Relaxed crystal structures

ZnThN2 (P3m1), relaxed in HSE06:
{"group": "P3m1", "cell": {"a": 3.659, "c": 5.358}, "sites": [["Zn", "1a", 0, 0, 0], ["Th", "1b", "1/3", "2/3", 0.4522], ["N", "1a", 0, 0, 0.6387], ["N", "1c", "2/3", "1/3", 0.1867]]}

ZnSiN2 (P3m1), relaxed in HSE06:
{"group": "P3m1", "cell": {"a": 2.841, "c": 5.185}, "sites": [["Zn", "1a", 0, 0, 0], ["Si", "1b", "1/3", "2/3", 0.4648], ["N", "1a", 0, 0, 0.6307], ["N", "1c", "2/3", "1/3", 0.2486]]}

ZnGeN2 (P3m1), relaxed in HSE06:
{"group": "P3m1", "cell": {"a": 2.987, "c": 5.262}, "sites": [["Zn", "1a", 0, 0, 0], ["Ge", "1b", "1/3", "2/3", 0.461], ["N", "1a", 0, 0, 0.6326], ["N", "1c", "2/3", "1/3", 0.2256]]}

ZnSiN2 (P3m1), relaxed in HSE06:
{"group": "P3m1", "cell": {"a": 3.05, "c": 5.4}, "sites": [["Si", "1a", 0, 0, 0], ["Zn", "1b", "1/3", "2/3", 0.5593], ["N", "1a", 0, 0, 0.6905], ["N", "1c", "2/3", "1/3", 0.1082]]}
